Relaxed structures: I4/m Zr5Te4(110) on Fm-3m NaBr(100)

5 cells of Zr5Te4(110) on 8 of NaBr(100), with [1-13] along [01-3]; the film is strained by −2.5% and −3.7% in the plane and +2.8% along its normal. The learned potential PET-MAD placed the film on the substrate, for up to three pairs of terminations. DFT then relaxed up to 6 Å on each side of the interface, with the rest of the substrate held and the rest of the film rigid, and the same atoms of each slab alone.

The interface (56 Br, 56 Na, 40 Te and 50 Zr atoms), relaxed in r2SCAN+rVV10:
202
Lattice="4.165 8.3299 0 -12.4949 8.3299 0 0 0 48" pbc="T T F"
Br -2.081 2.077 6.996
Br -6.246 6.242 6.996
Br -2.081 6.242 6.996
Br 2.084 6.242 6.996
Br -10.411 10.407 6.996
Br -6.246 10.407 6.996
Br -2.081 10.407 6.996
Br -6.246 14.572 6.996
Na -4.162 4.162 7.126
Na 0.003 4.162 7.126
Na -8.327 8.327 7.126
Na -4.162 8.327 7.126
Na 0.003 8.327 7.126
Na -8.327 12.492 7.126
Na -4.162 12.492 7.126
Na -8.327 16.657 7.126
Na -2.074 2.085 9.987
Br -4.165 4.162 10.024
Br 0 4.162 10.024
Na -6.239 6.25 9.987
Na -2.074 6.25 9.987
Na 2.091 6.25 9.987
Br -8.33 8.327 10.024
Br -4.165 8.327 10.024
Br 0 8.327 10.024
Br 4.165 8.327 10.024
Na -10.404 10.415 9.987
Na -6.239 10.415 9.987
Na -2.074 10.415 9.987
Br -8.33 12.492 10.024
Br -4.165 12.492 10.024
Na -6.239 14.58 9.987
Na 0 0 12.957
Br -2.083 2.083 12.957
Na -4.165 4.165 12.957
Na 0 4.165 12.957
Br -6.247 6.247 12.957
Br -2.083 6.247 12.957
Br 2.083 6.247 12.957
Na -8.33 8.33 12.957
Na -4.165 8.33 12.957
Na 0 8.33 12.957
Br -10.412 10.412 12.957
Br -6.247 10.412 12.957
Br -2.083 10.412 12.957
Na -8.33 12.495 12.957
Na -4.165 12.495 12.957
Br -6.247 14.577 12.957
Br 0 0 15.902
Na -2.083 2.083 15.902
Br -4.165 4.165 15.902
Br 0 4.165 15.902
Na -6.247 6.247 15.902
Na -2.083 6.247 15.902
Na 2.083 6.247 15.902
Br -8.33 8.33 15.902
Br -4.165 8.33 15.902
Br 0 8.33 15.902
Na -10.412 10.412 15.902
Na -6.247 10.412 15.902
Na -2.083 10.412 15.902
Br -8.33 12.495 15.902
Br -4.165 12.495 15.902
Na -6.247 14.577 15.902
Na 0 0 18.847
Br -2.083 2.083 18.847
Na -4.165 4.165 18.847
Na 0 4.165 18.847
Br -6.247 6.247 18.847
Br -2.083 6.247 18.847
Br 2.083 6.247 18.847
Na -8.33 8.33 18.847
Na -4.165 8.33 18.847
Na 0 8.33 18.847
Br -10.412 10.412 18.847
Br -6.247 10.412 18.847
Br -2.083 10.412 18.847
Na -8.33 12.495 18.847
Na -4.165 12.495 18.847
Br -6.247 14.577 18.847
Na -2.095 2.092 21.723
Na -6.285 10.394 21.717
Br -4.157 12.477 21.739
Br -4.169 4.2 21.834
Br 0.015 4.17 21.776
Na -6.252 6.266 21.806
Na -2.075 6.273 21.844
Na 2.09 6.252 21.828
Br -12.474 8.317 21.849
Br -8.382 8.298 21.811
Br -4.125 8.341 21.782
Br -0.014 8.349 21.844
Na -10.399 10.386 21.86
Na -2.071 10.434 21.85
Br -8.362 12.487 21.873
Na -6.253 14.533 21.854
Br -2.119 2.236 24.523
Br -6.301 10.373 24.5
Na -4.171 12.452 24.617
Na -0.01 4.177 24.652
Br 2.058 6.148 24.745
Br -6.238 6.203 24.682
Na -4.278 8.338 24.714
Na 3.985 8.246 24.815
Na -4.178 4.245 24.919
Na -8.219 8.29 24.871
Na 0.16 8.469 24.885
Br -6.051 14.48 24.948
Br -1.957 6.556 24.984
Br -2.248 10.493 25.133
Na -8.301 12.434 25.119
Br -10.511 10.141 25.167
Te -4.743 8.063 27.906
Te -1.422 1.351 27.979
Te -3.154 4.639 27.976
Zr -3.605 10.704 28.002
Te -6.396 11.397 27.965
Zr -5.32 14.034 27.992
Te -8.096 14.786 27.973
Zr -1.975 7.246 28.054
Zr -11.129 9.117 28.077
Zr -0.356 4.004 28.338
Te -8.445 8.284 28.63
Te -6.813 4.96 28.659
Te 0.706 6.626 28.701
Te -0.963 9.874 28.685
Te -10.105 11.668 28.721
Zr -2.903 2.691 30.14
Zr -4.583 6.087 30.1
Zr -6.217 9.401 30.098
Zr -7.863 12.76 30.122
Zr 2.937 7.726 30.155
Zr -10.678 7.163 30.512
Zr -3.214 8.829 30.501
Zr -4.861 12.173 30.515
Zr 0.139 2.132 30.567
Zr -1.568 5.511 30.554
Zr -7.707 6.592 30.927
Zr -9.353 9.902 30.93
Zr -1.887 11.562 30.918
Zr 1.463 4.928 30.971
Zr -0.206 8.244 30.967
Te -3.796 4.377 32.349
Te -5.445 7.716 32.35
Te -7.1 11.038 32.346
Te 2.048 9.364 32.395
Te -8.768 14.363 32.372
Zr -1.1 3.634 33.107
Te 0.037 6.287 33.104
Zr -2.766 6.966 33.107
Te -9.126 7.954 33.104
Zr -11.929 8.632 33.107
Te -1.629 9.62 33.104
Zr -4.432 10.298 33.107
Te -10.792 11.286 33.104
Te -3.295 12.951 33.104
Zr -6.098 13.63 33.107
Zr 0.581 2.368 35.748
Zr -1.085 5.7 35.748
Zr -10.248 7.366 35.748
Zr -2.751 9.032 35.748
Zr -4.417 12.364 35.748
Te -2.218 3.045 35.754
Te -3.884 6.377 35.754
Te 3.613 8.043 35.754
Te -5.55 9.709 35.754
Te -7.216 13.041 35.754
Te 1.567 4.954 36.541
Te -7.596 6.62 36.541
Te -0.099 8.286 36.541
Te -9.262 9.952 36.541
Te -1.765 11.618 36.541
Zr -3.639 4.422 37.906
Zr -5.305 7.754 37.906
Zr 2.192 9.42 37.906
Zr -6.971 11.086 37.906
Zr -8.637 14.418 37.906
Zr -0.663 3.829 38.315
Zr -2.329 7.161 38.315
Zr -11.492 8.827 38.315
Zr -3.995 10.493 38.315
Zr -5.661 13.825 38.315
Zr -6.859 4.902 38.795
Zr 0.638 6.568 38.795
Zr -8.525 8.234 38.795
Zr -1.028 9.9 38.795
Zr -10.191 11.566 38.795
Te -2.924 2.7 40.175
Te -4.59 6.032 40.175
Te 2.907 7.698 40.175
Te -6.256 9.364 40.175
Te -7.922 12.696 40.175
Zr -0.206 1.977 40.639
Zr -1.872 5.309 40.639
Zr -3.538 8.64 40.639
Zr -5.204 11.972 40.639
Zr -6.87 15.304 40.639
Te 0.878 4.603 40.952
Te -8.285 6.269 40.952
Te -0.788 7.935 40.952
Te -9.951 9.6 40.952
Te -2.454 11.266 40.952

The strained slab of I4/m Zr5Te4(110) alone (40 Te and 50 Zr atoms), relaxed in r2SCAN+rVV10:
90
Lattice="4.165 8.3299 0 -12.4949 8.3299 0 0 0 26.88" pbc="T T F"
Te -1.453 1.376 6.936
Te -3.119 4.708 6.936
Te -4.785 8.04 6.936
Te -6.451 11.372 6.936
Te -8.117 14.704 6.936
Zr -0.354 4.006 7.211
Zr -2.021 7.338 7.211
Zr -11.184 9.004 7.211
Zr -3.686 10.67 7.211
Zr -5.353 14.002 7.212
Te -6.815 4.941 7.695
Te 0.682 6.607 7.695
Te -8.481 8.273 7.695
Te -0.984 9.939 7.695
Te -10.147 11.605 7.695
Zr -2.917 2.728 9.109
Zr -4.583 6.06 9.108
Zr 2.914 7.726 9.109
Zr -6.249 9.392 9.109
Zr -7.915 12.724 9.109
Zr 0.097 2.149 9.557
Zr -1.569 5.481 9.557
Zr -3.235 8.813 9.557
Zr -4.901 12.145 9.557
Zr -6.567 15.477 9.557
Zr 1.427 4.9 9.961
Zr -7.736 6.566 9.961
Zr -0.239 8.232 9.961
Zr -9.402 9.898 9.961
Zr -1.905 11.564 9.961
Te -3.81 4.363 11.357
Te -5.476 7.695 11.357
Te 2.021 9.361 11.357
Te -7.142 11.027 11.357
Te -8.808 14.359 11.357
Zr -1.133 3.621 12.118
Te 0.003 6.274 12.114
Zr -2.8 6.953 12.118
Te -9.16 7.94 12.114
Zr -11.962 8.619 12.118
Te -1.663 9.606 12.114
Zr -4.465 10.285 12.118
Te -10.826 11.272 12.114
Te -3.329 12.938 12.114
Zr -6.131 13.617 12.118
Zr 0.548 2.355 14.759
Te -2.252 3.032 14.765
Zr -1.118 5.687 14.759
Te -3.918 6.364 14.765
Zr -10.281 7.353 14.759
Te 3.579 8.03 14.765
Zr -2.784 9.019 14.759
Te -5.583 9.696 14.765
Zr -4.45 12.351 14.759
Te -7.25 13.028 14.765
Te 1.533 4.941 15.552
Te -7.63 6.607 15.552
Te -0.133 8.273 15.552
Te -9.296 9.938 15.552
Te -1.799 11.604 15.552
Zr -3.672 4.409 16.916
Zr -5.338 7.741 16.916
Zr 2.159 9.407 16.916
Zr -7.004 11.073 16.916
Zr -8.67 14.405 16.916
Zr -0.697 3.816 17.325
Zr -2.363 7.148 17.325
Zr -11.525 8.814 17.325
Zr -4.029 10.48 17.325
Zr -5.695 13.812 17.325
Zr -6.892 4.889 17.805
Zr 0.605 6.555 17.805
Zr -8.558 8.221 17.805
Zr -1.061 9.887 17.805
Zr -10.224 11.553 17.805
Te -2.957 2.687 19.186
Te -4.623 6.019 19.186
Te 2.874 7.685 19.186
Te -6.289 9.351 19.186
Te -7.955 12.683 19.186
Zr -0.24 1.964 19.649
Zr -1.906 5.295 19.649
Zr -3.572 8.627 19.649
Zr -5.238 11.959 19.649
Zr -6.904 15.291 19.649
Te 0.844 4.589 19.963
Te -8.319 6.255 19.963
Te -0.822 7.921 19.963
Te -9.985 9.587 19.963
Te -2.488 11.253 19.963
